Orthorhombic LuSbO4 from first principles

This crystal was derived from ScSbO4 (Cmmm; itself a constructed crystal) by replacing Sc by Lu.

Method
VASP relaxed the cell in r2SCAN, with PBE PAW potentials (O, Sb, Lu), a 520 eV cutoff, Gaussian smearing of 0.02 eV. That geometry also served for the hybrid HSE06 (VASP). A copy was also relaxed with PBEsol (VASP).

Computing times, on virtual CPUs of a shared Intel Xeon server
Method | k-points | One run
r2SCAN (VASP) | 6×6×9 | 2.2 min on 1 CPU
PBEsol (VASP) | 6×6×9 | 61 s on 1 CPU
mBJ (VASP) | 6×6×9 | 2.6 min on 1 CPU
LMBJ (VASP) | 6×6×9 | 2.9 min on 1 CPU
Hartree-Fock (VASP) | 3×3×5 | 3.8 min on 6 CPUs
HSE06 (VASP) | 3×3×5 | 5.5 min on 6 CPUs
HSE06+BSE (VASP) | 6×6×10 | 34 min on 16 CPUs
One run is the wall time to compute the 6-atom cell from scratch, at fixed geometry with those k-points, plus any analysis of its bands, orbitals and charges, which differs between methods. Semilocal runs correct the energies, forces and stresses of HSE06 (VASP) for a coarse k-mesh, and a single run's time leaves them out. The time of a method with +BSE in its name includes its semilocal bands and screening, but not the run whose gap it borrows.

Spin-orbit coupling is left out of the properties listed below, though the crystal holds Sb. The thermal expansion is from quasi-harmonic theory to first order, for the perfect crystal. Against 74 measured crystals, r2SCAN's mean coefficient was typically 10% off, and one time in ten 30% or more. PBEsol's was no worse, at 9% and 21%. The phonons were computed in supercells, with k-meshes of their own. The HSE06 k-mesh is coarse, which can put its gap about 0.05 eV off.

Structure
The crystal is orthorhombic (Cmmm). Its primitive cell in POSCAR format:
LuSbO4
1.0
3.397 -3.5368 0
3.397 3.5368 0
0 0 3.2152
O Lu Sb
4 1 1
Direct
0.2147 0.2147 0.5
0.7853 0.7853 0.5
0.6812 0.3188 0
0.3188 0.6812 0
0 0 0
0.5 0.5 0.5

Properties
Property | r2SCAN | HSE06 | PBEsol
Band gap (eV) | 1.96 | 3.06 | 1.25
Formation energy (eV/atom) | −2.596 | n/a | −2.419
Volume per atom (Å³) | 12.88 | n/a | 12.88
Mean linear thermal expansion coefficient at 300 K (10⁻⁶/K) | 3.05 | n/a | 2.99

In r2SCAN the gap is nearly direct; the valence edge is mainly O p. Hartree-Fock typically makes a semiconductor's gap 5.9 eV too wide. Hartree-Fock in the program VASP disagrees on the band gap, giving 11.87 eV. Excitons were added by the Bethe-Salpeter equation (HSE06+BSE, in VASP), on r2SCAN bands moved rigidly to the gap of HSE06. The equation's k-mesh and limited bands can put its refractive index 5% off, or 10% near the absorption edge. HSE06's gap is often 1 to 3 eV too narrow in a wide-gap crystal, and about 1 eV in a thin film, which puts the excitons too low by as much, and an index up to 15% too high. In HSE06+BSE, the mean refractive index at 589 nm is 2.09.

Stability
At 0 K, r2SCAN finds no imaginary vibration at the zone centre, though the machine-learned potential PET-OMAD-S finds it unstable, with imaginary vibration at the zone centre (down to 50i cm⁻¹).